Relaxed crystal structures

CsSnS3 (P-1), relaxed in r2SCAN:
{"group": "P-1", "cell": {"a": 6.811, "b": 7.601, "c": 7.691, "alpha": 100.22, "beta": 114.19, "gamma": 107.76}, "sites": [["Cs", "2i", 0.2288, 0.1853, 0.3554], ["Sn", "2i", 0.2221, 0.5124, 0.9262], ["S", "2i", 0.1718, 0.5985, 0.6163], ["S", "2i", 0.2185, 0.6998, 0.2153], ["S", "2i", 0.3393, 0.2425, 0.9332]]}

Na2ZnSnS4 (I-4), relaxed in PBE0:
{"group": "I-4", "cell": {"a": 6.357, "c": 9.875}, "sites": [["Na", "2a", 0, 0, 0], ["Na", "2c", 0, 0.5, 0.25], ["Zn", "2b", 0, 0, 0.5], ["Sn", "2d", 0, 0.5, 0.75], ["S", "8g", 0.1977, 0.2511, 0.6197]]}
